Crystal record: ReFe6Ge6 (P6/mmm)

This crystal was modelled from MnFe6Ge6 (P6/mmm; itself a constructed crystal) by replacing Mn by Re.

Structure relaxed by r2SCAN in the program VASP. Also run on that structure: SOGGA (VASP). Relaxed separately: PBEsol (GPAW) and the machine-learned potential PET-OMat-S.

Computing times, on virtual CPUs of a shared AMD EPYC server
Method | k-points | One run
r2SCAN (VASP) | 7×7×4 | not given
r2SCAN (GPAW) | 7×7×4 | 5.7 min on 8 CPUs
PBEsol (GPAW) | 7×7×4 | 2.2 min on 8 CPUs
SOGGA (VASP) | 7×7×4 | not given
PET-OMat-S | n/a | under 1 s on 1 CPU
PBEsol+DMFT (w2dynamics) | 8×8×4 | not given
One run is the wall time to compute the 13-atom cell from scratch, at fixed geometry with those k-points, plus any analysis of its bands, orbitals and charges, which differs between methods. DMFT's k-points and times are for primitive cells, which can have fewer atoms, and one run covers its bands and all the iterations of its loop.

r2SCAN tends to overstate a metal's moments. SOGGA is a GGA for solids, which keeps the gradient expansion to second order. The density of states is a broadened average over interpolated bands, and can be 20% or more from the value at the Fermi level itself. The spins were started parallel, and another order may lie lower.

The crystal is hexagonal (P6/mmm). Its primitive cell in POSCAR format:
ReFe6Ge6
1.0
2.4908 0 4.3143
2.4908 0 -4.3143
0 8.1911 0
Re Fe Ge
1 6 6
Direct
0 0 0
0.5 0 0.2488
0.5 0 0.7512
0.5 0.5 0.2488
0.5 0.5 0.7512
0 0.5 0.2488
0 0.5 0.7512
0.3333 0.6667 0
0.6667 0.3333 0
0.3333 0.6667 0.5
0.6667 0.3333 0.5
0 0 0.3185
0 0 0.6815

At 0 K, PET-OMat-S finds no imaginary vibration in a supercell of 52 atoms. In r2SCAN it is unstable against its elements.

Property | Method and value
Formation energy (eV/atom) | r2SCAN gives 0.072, PBEsol gives −0.070, PET-OMat-S gives 0.002
Spin moment per atom (μB) | r2SCAN gives 1.11, PBEsol gives 0.60, SOGGA gives 0.91
Volume per atom (Å³) | r2SCAN gives 13.54, PBEsol gives 12.69, PET-OMat-S gives 13.37
Bulk modulus (GPa) | PET-OMat-S gives 119
Density of states within 0.4 eV of E_F (states/eV per atom) | r2SCAN gives 0.46, PBEsol gives 0.95, SOGGA gives 0.88

It has no band gap in r2SCAN, and the states at the Fermi level are mainly Fe d. Dynamical mean-field theory (PBEsol+DMFT in w2dynamics; U = 6.6 eV and J = 0.82 eV on Fe d) describes the paramagnet at 600 K. Such results depend on U and J. The paramagnet is a metal whose quasiparticles are damped, so its mass enhancement is rough. It has a mass enhancement of 3.2 and unscreened d moments of up to 1.3 μB.